Relaxed structures from a DFT study of these cases:
- an O vacancy with 2 N in place of 2 O beside it near the interface of amorphous Al2O3 on amorphous InGaZnO4
- an O vacancy near the interface of amorphous Al2O3 on amorphous InGaZnO4

They can include metastable forms and reference structures, such as a clean host or a free molecule. Learned potentials proposed many of the starting structures, and made any amorphous part.

A periodic cell (Al52Ga20In20N2O155Zn20), relaxed in r2SCAN:
269
Lattice="11 0 0 0 11 0 0 0 25.6374" pbc="T T T"
Ga 8.377 3.706 0.117
N 5.346 6.873 0.145
In 2.295 3.58 0.178
O 0.335 10.014 0.184
O 7.494 9.367 0.332
Zn 6.883 0.188 0.71
Zn 3.554 0.617 0.664
O 9.118 5.282 0.912
Ga 5.98 5.348 1.04
In 3.637 7.79 0.971
O 5.721 3.311 1.13
O 1.472 7.795 1.086
In 9.405 9.107 1.087
In 0.062 6.196 1.2
O 3.343 9.912 1.544
O 3.068 2.279 1.619
O 8.93 2.708 1.605
Zn 10.815 3.009 1.631
O 0.318 1.086 1.666
Zn 1.457 9.739 1.811
O 0.949 4.467 2.154
O 5.784 0.355 2.334
O 8.781 10.637 2.428
Ga 5.825 2.195 2.545
O 9.66 7.51 2.524
N 6.487 5.598 2.845
Zn 8.469 5.692 2.796
Ga 10.357 0.362 3.046
O 4.277 7.742 2.978
Ga 2.847 2.079 3.427
O 0.37 9.764 3.44
Zn 8.82 2.925 3.539
In 4.268 9.909 3.481
O 1.083 6.748 3.621
O 7.154 2.096 3.821
O 4.6 2.696 3.873
Ga 1.365 4.902 3.936
Zn 5.131 4.72 3.976
Ga 10.739 7.981 3.961
O 2.851 0.373 4.051
In 7.381 10.934 4.133
O 9.412 4.589 4.247
Zn 2.93 7.129 4.229
In 6.121 7.312 4.194
O 10.101 1.515 4.447
O 1.641 3.039 4.372
O 6.049 9.376 4.363
O 3.258 5.19 4.451
Zn 1.586 10.192 5
O 2.972 8.86 5.077
O 7.94 6.983 5.168
Ga 5.692 2.413 5.501
O 8.792 10.101 5.474
O 6.193 4.2 5.582
Zn 0.108 3.054 5.652
O 10.709 8.176 5.753
O 6.528 0.858 5.91
O 0.905 4.986 5.852
In 8.316 5.061 5.958
O 5.05 6.85 6.046
In 2.818 4.075 6.32
In 9.787 0.607 6.451
O 4.107 2.326 6.562
Zn 0.341 6.586 6.74
In 8.718 8.294 6.65
O 0.852 10.795 6.703
In 3.908 8.324 6.898
O 9.702 2.683 6.979
Zn 2.682 0.973 7.109
O 1.471 2.595 7.162
Zn 5.66 5.437 7.341
O 4.125 10.429 7.286
O 9.502 6.335 7.425
O 1.777 7.741 7.593
In 6.347 10.859 7.684
O 7.463 4.513 7.796
O 7.072 8.871 7.853
Ga 0.835 9.343 7.88
O 4.003 4.536 7.976
O 8.438 0.471 8.102
In 8.078 2.607 8.475
Ga 4.391 2.752 8.524
O 6.069 1.926 8.608
O 10.125 9.078 8.588
In 0.265 3.075 8.814
Zn 8.6 5.544 9.025
O 4.195 8.367 9.024
O 3.299 1.215 9.109
O 5.907 6.149 9.244
Ga 3.858 10.263 9.187
O 1.947 9.806 9.348
O 10.95 1.13 9.524
O 9.444 3.808 9.628
Zn 2.283 7.64 9.561
In 6.293 8.171 9.668
O 5.658 10.452 9.812
In 9.346 10.938 9.938
O 1.742 3.913 9.989
Ga 10.005 7.918 10.107
Zn 1.633 0.538 10.163
O 8.34 7.081 10.221
Ga 4.714 5.307 10.341
O 4.559 3.44 10.353
O 0.515 6.953 10.352
Zn 6.088 1.327 10.538
O 8.051 1.505 10.563
O 3.217 6.438 10.752
Ga 2.911 3.008 11.183
O 9.785 9.395 11.268
In 1.268 5.362 11.565
O 2.188 1.42 11.737
In 9.182 2.832 11.693
O 3.378 9.379 11.846
O 5.897 8.513 11.922
O 5.46 5.95 12.007
Zn 7.548 6.274 11.955
Ga 4.23 7.535 11.974
O 10.965 3.701 12.13
O 5.217 1.262 12.233
O 8.146 4.529 12.387
Zn 5.005 10.361 12.355
O 2.879 4.258 12.505
O 10.152 1.142 12.809
Ga 0.978 1.298 13.116
Ga 9.809 8.933 13.062
O 8.304 7.759 13.173
Ga 2.291 9.135 13.343
Zn 4.36 4.938 13.443
O 0.559 8.264 13.401
O 3.285 7.342 13.51
O 0.621 5.584 13.632
Ga 5.923 2.066 13.694
Ga 6.695 8.445 13.742
O 7.785 2.197 13.785
Al 0.008 3.983 13.876
O 5.882 3.87 14.009
O 6.249 10.203 14.027
O 1.515 10.761 13.96
Al 7.77 4.068 14.051
O 1.033 2.64 14.353
Al 0.667 6.962 14.632
O 9.496 9.929 14.551
In 9.297 1.06 14.8
O 9.495 3.853 14.822
O 7.477 5.579 15.025
O 3.103 9.224 15.109
O 5.754 7.615 15.197
Al 3.661 7.507 15.335
O 5.313 1.458 15.375
O 4.152 5.699 15.373
O 10.21 7.207 15.572
Al 6.177 10.929 15.638
O 1.988 6.761 15.731
Al 1.942 10.418 15.715
Al 5.852 5.663 15.839
O 3.073 3.416 15.895
Al 9.832 8.95 15.998
Al 1.401 2.537 16.127
Al 8.653 6.465 16.052
O 7.821 0.26 16.211
Al 2.499 5.075 16.16
O 2.228 1.003 16.323
O 8.204 8.231 16.339
O 10.545 1.875 16.424
O 0.707 4.272 16.436
O 0.441 9.63 16.41
Al 4.585 2.733 16.456
Al 9.85 3.57 16.676
O 5.757 4.072 16.799
O 5.522 9.758 16.755
Al 6.515 8.233 16.896
O 8.088 2.741 17.162
O 8.916 5.109 17.182
O 3.991 7.678 17.302
O 6.663 6.396 17.356
Al 7.316 4.236 17.617
O 2.69 10.128 17.666
Al 7.885 1.107 17.768
Al 4.2 9.34 17.844
O 4.258 1.868 17.948
O 2.607 5.257 17.927
O 1.52 2.53 18.131
Al 0.971 9.527 18.134
Al 2.592 1.011 18.182
Al 2.847 6.904 18.44
Al 1.127 4.321 18.495
O 10.246 3.456 18.552
O 1.405 7.89 18.618
O 10.207 9.04 18.643
O 6.476 0.516 18.667
O 9.315 0.772 18.744
Al 10.871 1.774 18.706
O 6.793 8.531 18.667
O 0.849 0.18 18.857
O 0.07 5.699 18.922
Al 7.209 6.842 19.094
O 7.517 4.568 19.333
Al 9.427 4.984 19.288
Al 10.686 7.383 19.304
O 8.92 6.777 19.36
Al 5.054 1.404 19.482
O 4.573 9.435 19.571
Al 9.461 10.273 19.668
Al 6.353 9.914 19.799
O 3.311 0.793 19.941
O 3.57 6.738 20.053
O 1.846 4.251 20.288
O 6.035 6.304 20.284
O 5.91 2.754 20.405
O 0.403 1.89 20.512
O 7.975 10.16 20.522
Al 0.948 0.179 20.742
Al 6.162 4.556 20.69
O 1.956 9.691 20.799
O 5.597 0.302 20.949
Al 2.943 5.425 21.022
O 0.066 7.416 21.038
Al 3.693 10.258 20.979
O 9.708 4.71 21.073
Al 4.981 7.478 21.131
O 10.393 10.389 21.116
Al 1.304 3.023 21.435
O 6.257 8.721 21.448
O 4.37 4.508 21.58
Al 6.517 1.648 21.714
Al 0.112 5.751 21.849
Al 1.626 8.153 21.76
O 3.64 8.477 21.974
O 1.91 6.329 22.133
Al 7.622 9.562 22.134
O 8.189 2.184 22.157
Al 8.707 3.927 22.299
O 7.124 4.759 22.253
O 2.687 2.422 22.434
O 1.003 0.385 22.577
O 0.589 4.053 22.628
Al 4.134 3.311 22.839
O 3.851 10.935 22.802
O 5.133 6.674 22.907
Al 10.593 10.202 22.876
O 9.062 9.026 23.015
O 7.099 0.066 23.115
O 5.581 2.313 23.105
Al 2.461 0.87 23.288
O 0.714 8.814 23.259
O 10.154 5.982 23.358
Al 6.508 5.776 23.607
Al 4.167 8.011 23.598
Al 8.425 1.344 23.746
Al 5.356 10.886 23.733
Al 9.343 7.445 23.832
O 9.232 3.624 24.024
O 9.922 0.481 24.154
Al 10.914 4.323 24.209
O 7.605 7.102 24.153
O 5.415 9.167 24.223
O 4.04 3.554 24.61
O 2.816 8.195 24.661
O 6.701 4.526 24.947
O 2.114 0.891 24.985
Al 5.719 2.705 24.997
Al 1.043 8.462 24.991
O 7.483 1.927 25.146
O 5.188 0.848 25.231
O 1.103 5.226 25.208
Al 6.529 8.14 25.175
O 0.345 2.763 25.276
O 10.268 7.755 25.319
Al 0.342 0.869 25.44

A periodic cell (Al52Ga20In20N2O155Zn20, charge +1, net moment 1 μB), relaxed in r2SCAN:
269
Lattice="11 0 0 0 11 0 0 0 25.6374" pbc="T T T"
Ga 8.467 3.618 0.03
In 2.337 3.551 0.149
O 9.762 4.955 0.165
O 0.359 10.036 0.173
O 7.519 9.319 0.325
N 5.477 6.876 0.468
Zn 6.938 0.152 0.683
Zn 3.599 0.612 0.666
In 3.608 7.802 0.99
O 5.743 3.251 1.139
Ga 6.087 5.183 1.131
In 0.206 6.158 1.147
O 1.481 7.847 1.096
In 9.441 9.082 1.077
O 3.377 9.909 1.547
O 3.092 2.256 1.618
Zn 10.801 3.045 1.577
O 0.294 1.098 1.663
O 8.888 2.876 1.667
Zn 1.482 9.828 1.799
O 0.979 4.447 2.171
O 5.825 0.314 2.311
O 8.814 10.594 2.429
O 9.704 7.393 2.504
Ga 5.874 2.141 2.565
N 6.586 5.566 2.904
O 4.308 7.732 2.978
Ga 10.369 0.364 3.058
Zn 8.486 5.966 3.331
Ga 2.877 2.071 3.423
O 0.391 9.752 3.426
In 4.304 9.906 3.484
Zn 8.817 2.958 3.59
O 1.167 6.732 3.584
O 7.197 2.043 3.835
O 4.644 2.666 3.879
Ga 1.425 4.883 3.93
Ga 10.835 7.957 3.917
O 2.866 0.354 4.026
Zn 5.196 4.675 4.031
In 7.424 10.9 4.154
Zn 2.978 7.106 4.257
In 6.071 7.296 4.259
O 1.69 3.026 4.395
O 9.474 4.559 4.372
O 3.319 5.17 4.449
O 6.08 9.351 4.368
O 10.114 1.503 4.468
Zn 1.614 10.185 4.997
O 7.955 6.875 5.15
O 3.001 8.847 5.075
Ga 5.688 2.364 5.535
O 8.82 10.089 5.511
Zn 0.093 3.066 5.63
O 6.243 4.138 5.631
O 10.696 8.101 5.704
O 0.944 4.987 5.837
O 6.515 0.803 5.908
In 8.366 4.933 6.108
O 5.043 6.826 6.084
In 2.817 4.038 6.318
In 9.794 0.619 6.496
O 4.09 2.292 6.563
Zn 0.348 6.56 6.746
In 8.743 8.259 6.65
O 0.856 10.771 6.691
O 9.625 2.739 6.949
In 3.89 8.309 6.926
Zn 2.665 0.948 7.117
O 1.431 2.577 7.153
O 4.122 10.405 7.301
Zn 5.651 5.421 7.39
O 9.506 6.293 7.451
O 1.773 7.726 7.588
In 6.356 10.822 7.691
O 7.062 8.822 7.817
O 7.425 4.502 7.91
Ga 0.83 9.33 7.886
O 3.992 4.504 7.974
O 8.44 0.461 8.14
In 8.065 2.588 8.535
Ga 4.383 2.729 8.532
O 10.115 9.037 8.548
O 6.054 1.896 8.602
In 0.261 3.085 8.813
O 4.182 8.347 9.045
O 3.294 1.194 9.099
Zn 8.608 5.534 9.094
Ga 3.855 10.239 9.205
O 5.872 6.148 9.271
O 1.935 9.785 9.349
O 10.94 1.105 9.427
Zn 2.259 7.611 9.57
O 9.466 3.805 9.657
In 6.293 8.162 9.664
O 5.673 10.423 9.807
O 1.717 3.908 10.01
In 9.338 10.986 10.017
Zn 1.617 0.538 10.108
Ga 9.995 7.92 10.089
O 8.32 7.095 10.228
O 0.488 6.931 10.347
O 4.542 3.426 10.36
Ga 4.689 5.293 10.362
Zn 6.068 1.311 10.536
O 8.027 1.553 10.577
O 3.19 6.416 10.766
Ga 2.894 3.001 11.191
O 9.771 9.389 11.254
In 1.221 5.338 11.591
O 2.167 1.4 11.687
In 9.177 2.869 11.733
O 3.381 9.374 11.81
O 5.892 8.497 11.938
O 5.433 5.942 12.026
Zn 7.524 6.3 11.966
Ga 4.216 7.524 11.965
O 5.194 1.243 12.223
O 10.953 3.696 12.241
O 8.1 4.55 12.378
Zn 4.999 10.343 12.362
O 2.853 4.231 12.525
O 10.105 1.064 12.699
Ga 0.923 1.269 13.022
Ga 9.797 8.948 13.056
O 8.3 7.767 13.189
Ga 2.282 9.133 13.301
Zn 4.351 4.904 13.431
O 0.541 8.28 13.384
O 3.25 7.369 13.496
O 0.629 5.61 13.636
Ga 5.923 2.044 13.671
O 7.781 2.191 13.735
Ga 6.687 8.449 13.748
O 1.499 10.752 13.895
O 5.869 3.845 14.018
Al 0.057 4.004 14.031
Al 7.742 4.073 14.04
O 6.243 10.202 14.04
O 0.971 2.516 14.32
O 9.477 9.948 14.545
Al 0.657 6.994 14.624
In 9.304 1.077 14.756
O 9.433 3.826 14.817
O 7.46 5.588 15.025
O 3.096 9.247 15.095
O 5.737 7.617 15.203
O 4.119 5.705 15.331
Al 3.64 7.52 15.308
O 5.315 1.456 15.359
O 10.202 7.242 15.567
Al 1.913 10.44 15.635
Al 6.182 10.936 15.647
O 1.97 6.79 15.743
O 3.056 3.403 15.818
Al 5.821 5.688 15.813
Al 8.65 6.488 16.025
Al 9.814 8.98 15.998
Al 1.387 2.523 16.069
O 0.654 4.269 16.092
Al 2.44 5.054 16.066
O 7.826 0.304 16.203
O 2.212 0.995 16.303
O 8.188 8.245 16.341
O 10.517 1.88 16.442
Al 4.582 2.762 16.392
O 0.433 9.672 16.375
Al 9.819 3.581 16.647
O 5.732 4.1 16.773
O 5.529 9.762 16.778
Al 6.507 8.222 16.905
O 8.071 2.807 17.205
O 8.927 5.15 17.183
O 3.963 7.675 17.262
O 6.645 6.389 17.357
Al 7.281 4.317 17.601
O 2.7 10.16 17.696
Al 7.9 1.154 17.753
O 2.519 5.213 17.84
Al 4.174 9.324 17.811
O 4.26 1.911 17.894
Al 2.6 1.043 18.132
O 1.52 2.581 18.066
Al 0.958 9.583 18.09
Al 2.73 6.884 18.294
O 10.297 3.513 18.507
O 6.481 0.544 18.639
Al 1.158 4.31 18.63
O 1.367 7.943 18.561
O 10.193 9.095 18.61
Al 10.878 1.806 18.672
O 6.755 8.505 18.689
O 0.854 0.218 18.848
O 9.315 0.83 18.757
O 0.115 5.74 18.909
Al 7.214 6.799 19.115
Al 9.459 5.043 19.222
O 7.473 4.698 19.324
O 8.94 6.819 19.339
Al 10.693 7.434 19.29
Al 5.067 1.492 19.423
O 4.56 9.346 19.595
Al 9.483 10.324 19.661
Al 6.391 9.969 19.753
O 3.321 0.86 19.881
O 3.495 6.743 19.89
O 1.889 4.259 20.337
O 5.971 6.388 20.319
O 5.885 2.8 20.408
O 0.452 1.946 20.492
O 7.989 10.174 20.498
Al 0.984 0.222 20.731
Al 6.126 4.621 20.72
Al 4.866 7.77 20.67
O 2.051 9.747 20.846
O 5.541 0.319 20.862
Al 3.747 10.428 20.939
O 9.757 4.708 20.99
Al 2.971 5.497 21.012
O 0.093 7.452 21.018
O 10.437 10.414 21.098
O 6.217 8.761 21.443
Al 1.304 3.051 21.519
O 4.404 4.631 21.637
Al 6.5 1.62 21.714
Al 0.129 5.753 21.843
Al 1.652 8.168 21.752
O 8.196 2.132 21.99
O 3.671 8.267 21.954
O 1.904 6.34 22.118
Al 7.613 9.582 22.111
Al 8.755 3.862 22.154
O 7.189 4.765 22.231
O 2.745 2.465 22.463
O 1.037 0.447 22.559
O 0.555 4.078 22.69
O 3.881 10.913 22.777
Al 4.178 3.393 22.878
Al 10.614 10.238 22.862
O 7.031 0.079 23.026
O 9.066 9.049 22.989
O 5.634 2.389 23.095
Al 2.506 0.89 23.286
O 10.128 5.997 23.299
O 0.746 8.852 23.25
Al 4.184 7.917 23.574
Al 8.586 1.549 23.684
Al 6.694 5.688 23.668
O 5.157 6.476 23.663
Al 5.377 10.801 23.735
O 9.231 3.37 23.841
Al 9.395 7.479 23.809
O 9.96 0.497 24.121
O 7.691 7.08 24.199
O 5.412 9.098 24.242
Al 10.845 4.425 24.328
O 4.121 3.528 24.655
O 2.855 8.185 24.67
O 2.16 0.87 24.981
Al 5.748 2.623 24.992
Al 1.076 8.496 24.983
O 7.533 1.881 25.13
O 6.859 4.523 25.051
Al 6.567 8.095 25.146
O 5.223 0.804 25.204
O 1.318 5.243 25.155
O 0.379 2.746 25.271
O 10.319 7.768 25.302
Al 0.374 0.884 25.423

A periodic cell (Al52Ga20In20N2O155Zn20, charge -2), relaxed in r2SCAN:
269
Lattice="11 0 0 0 11 0 0 0 25.6374" pbc="T T T"
N 5.52 6.835 0.088
Ga 8.313 3.629 0.216
O 0.219 9.87 0.226
O 7.49 9.429 0.309
Zn 6.823 0.226 0.636
Zn 3.448 0.774 0.648
In 2.857 4.347 0.594
O 8.482 5.363 1.02
In 3.544 7.063 0.961
Ga 6.433 5.518 1.074
O 1.337 7.678 1.092
In 9.37 9.075 1.071
O 5.968 3.328 1.152
In 10.798 6.141 1.155
Zn 0.209 2.889 1.524
O 2.968 2.424 1.629
O 9.231 2.755 1.563
O 3.281 10.119 1.605
O 0.437 0.944 1.698
Zn 1.514 9.56 1.788
O 0.573 4.57 2.345
O 5.897 0.383 2.372
O 8.842 10.576 2.493
Ga 5.948 2.228 2.567
O 9.635 7.488 2.566
O 4.228 7.772 2.876
N 6.45 5.671 2.967
Ga 10.422 0.314 3.059
Zn 8.422 5.789 3.119
Ga 2.896 2.098 3.431
Zn 8.97 2.94 3.442
In 4.272 9.93 3.384
O 0.431 9.725 3.477
O 7.278 2.15 3.839
O 1.098 6.803 3.788
O 4.67 2.722 3.857
Zn 5.081 4.75 3.967
Ga 1.304 4.952 3.995
Ga 10.747 8.012 3.995
In 7.386 10.947 4.103
O 2.97 0.462 4.231
Zn 2.953 7.166 4.191
In 6.059 7.36 4.225
O 1.69 3.083 4.379
O 9.402 4.554 4.378
O 6.012 9.409 4.381
O 10.178 1.483 4.465
O 3.238 5.226 4.514
Zn 1.652 10.229 4.979
O 3.013 8.876 5.085
O 7.934 6.958 5.165
Ga 5.718 2.44 5.498
O 8.744 10.095 5.499
Zn 0.115 3.019 5.624
O 6.162 4.233 5.632
O 10.66 8.18 5.808
O 6.558 0.89 5.907
O 0.873 4.95 5.925
In 8.26 5.031 6.027
O 5.072 6.874 6.103
In 2.813 4.069 6.323
In 9.786 0.585 6.443
O 4.142 2.346 6.575
Zn 0.296 6.567 6.742
In 8.68 8.279 6.651
O 0.844 10.772 6.693
In 3.881 8.323 6.904
Zn 2.735 0.951 7.02
O 9.732 2.653 7.023
O 1.498 2.547 7.146
O 4.151 10.428 7.296
Zn 5.628 5.421 7.354
O 9.456 6.329 7.467
O 1.757 7.713 7.601
In 6.346 10.858 7.661
Ga 0.807 9.313 7.846
O 7.438 4.469 7.868
O 7.059 8.874 7.867
O 3.975 4.528 8.025
O 8.435 0.451 8.115
In 8.088 2.575 8.508
Ga 4.386 2.73 8.529
O 6.064 1.9 8.632
O 10.115 9.077 8.618
In 0.259 3.052 8.762
O 4.173 8.36 9.034
O 3.297 1.197 9.097
Zn 8.59 5.519 9.066
O 5.885 6.147 9.249
Ga 3.85 10.258 9.187
O 1.931 9.789 9.324
O 10.925 1.143 9.561
Zn 2.25 7.634 9.566
O 9.466 3.799 9.655
In 6.271 8.166 9.667
O 5.647 10.43 9.84
O 1.693 3.889 10.003
In 9.341 10.921 9.951
Zn 1.627 0.535 10.105
Ga 9.981 7.907 10.118
O 8.313 7.073 10.242
Ga 4.668 5.289 10.304
O 4.532 3.42 10.368
O 0.485 6.934 10.37
Zn 6.089 1.308 10.548
O 8.052 1.502 10.579
O 3.183 6.415 10.747
Ga 2.878 2.994 11.184
O 9.756 9.377 11.288
In 1.204 5.323 11.579
O 2.18 1.384 11.707
In 9.216 2.827 11.699
O 3.366 9.347 11.832
O 5.882 8.482 11.936
O 5.427 5.923 11.993
Zn 7.517 6.261 11.959
Ga 4.209 7.504 11.963
O 5.197 1.238 12.233
O 10.975 3.661 12.241
Zn 4.997 10.334 12.324
O 8.124 4.511 12.368
O 2.84 4.234 12.519
O 10.127 1.069 12.781
Ga 0.954 1.249 13.064
Ga 9.792 8.934 13.084
O 8.291 7.75 13.192
Ga 2.288 9.111 13.336
Zn 4.342 4.91 13.423
O 0.542 8.268 13.409
O 3.267 7.327 13.505
O 0.574 5.604 13.622
Ga 5.905 2.04 13.69
Ga 6.678 8.434 13.747
O 7.761 2.167 13.761
O 1.535 10.739 13.943
O 5.867 3.849 14.001
Al 0.072 3.978 14.024
Al 7.759 4.041 14.03
O 6.236 10.19 14.03
O 1.033 2.529 14.336
Al 0.644 6.967 14.638
O 9.492 9.924 14.581
In 9.294 1.061 14.783
O 9.454 3.773 14.81
O 7.474 5.565 14.999
O 3.119 9.209 15.103
O 5.736 7.59 15.194
Al 3.649 7.488 15.331
O 5.3 1.443 15.377
O 4.132 5.683 15.358
O 10.196 7.213 15.594
Al 6.167 10.914 15.643
O 1.975 6.761 15.723
Al 1.962 10.411 15.7
Al 5.84 5.651 15.805
O 3.075 3.408 15.873
Al 8.626 6.475 16.044
Al 9.831 8.954 16.04
Al 1.418 2.518 16.093
O 0.671 4.264 16.122
Al 2.457 5.059 16.128
O 7.811 0.277 16.195
O 2.251 0.994 16.319
O 8.181 8.239 16.331
Al 4.582 2.731 16.449
O 0.462 9.627 16.387
O 10.546 1.86 16.453
Al 9.833 3.564 16.648
O 5.51 9.73 16.748
O 5.751 4.068 16.772
Al 6.501 8.21 16.905
O 8.078 2.756 17.183
O 8.917 5.109 17.152
O 6.669 6.373 17.326
O 3.976 7.641 17.319
Al 7.3 4.263 17.604
O 2.704 10.12 17.651
Al 7.865 1.113 17.758
O 2.537 5.229 17.903
Al 4.195 9.308 17.851
O 4.262 1.899 17.957
O 1.528 2.575 18.071
Al 0.987 9.533 18.112
Al 2.605 1.022 18.172
O 10.283 3.48 18.49
Al 2.815 6.871 18.453
O 6.455 0.51 18.623
Al 10.858 1.769 18.617
Al 1.143 4.298 18.634
O 1.393 7.89 18.587
O 10.195 9.048 18.575
O 9.304 0.767 18.716
O 6.75 8.492 18.67
O 0.857 0.2 18.793
O 0.078 5.706 18.876
Al 7.188 6.793 19.108
Al 9.429 4.996 19.247
O 7.497 4.654 19.307
O 8.92 6.794 19.321
Al 10.684 7.389 19.277
Al 5.076 1.429 19.495
O 4.542 9.429 19.575
Al 9.435 10.261 19.632
Al 6.322 9.902 19.803
O 3.3 0.811 19.923
O 3.487 6.718 20.093
O 5.963 6.308 20.276
O 0.405 1.906 20.433
O 5.952 2.776 20.411
O 1.837 4.237 20.351
O 7.957 10.136 20.484
Al 0.929 0.189 20.687
Al 6.164 4.572 20.748
O 1.926 9.693 20.742
O 5.616 0.331 20.903
O 9.749 4.663 20.975
O 0.073 7.415 21.007
Al 3.659 10.278 20.965
Al 2.919 5.418 21.121
O 10.387 10.379 21.058
Al 4.941 7.488 21.167
O 6.215 8.744 21.438
Al 1.254 2.984 21.472
O 4.347 4.482 21.632
Al 6.596 1.648 21.743
Al 1.61 8.157 21.756
Al 0.038 5.742 21.855
O 3.562 8.498 21.984
Al 7.581 9.609 22.13
O 8.208 2.353 22.2
O 1.827 6.301 22.195
O 7.106 4.889 22.268
Al 8.774 4.229 22.424
O 0.974 0.418 22.493
O 2.633 2.425 22.495
O 0.494 4.017 22.65
O 3.833 10.963 22.733
Al 10.57 10.208 22.84
Al 4.118 3.268 22.887
O 5.025 6.722 22.909
O 7.076 0.125 23.033
O 9.052 9.054 22.951
O 5.543 2.221 23.091
O 9.73 5.925 23.083
Al 2.418 0.826 23.288
O 0.72 8.826 23.264
Al 4.112 8.098 23.628
Al 5.339 0.027 23.693
Al 6.386 5.842 23.7
Al 9.217 7.446 23.732
Al 8.611 1.591 23.778
O 9.942 0.448 24.12
O 9.295 3.489 24.131
O 7.503 7.224 24.055
O 5.358 9.269 24.205
Al 0.075 3.848 24.323
O 4.093 3.549 24.628
O 2.79 8.016 24.736
O 6.712 4.44 24.813
O 2.098 0.466 24.932
Al 5.756 2.767 25
Al 1.009 8.366 25.005
Al 6.491 8.245 25.139
O 7.519 1.893 25.171
O 0.489 2.451 25.244
O 10.165 7.637 25.235
O 5.161 0.915 25.252
O 0.8 5.084 25.296
Al 0.391 0.68 25.467
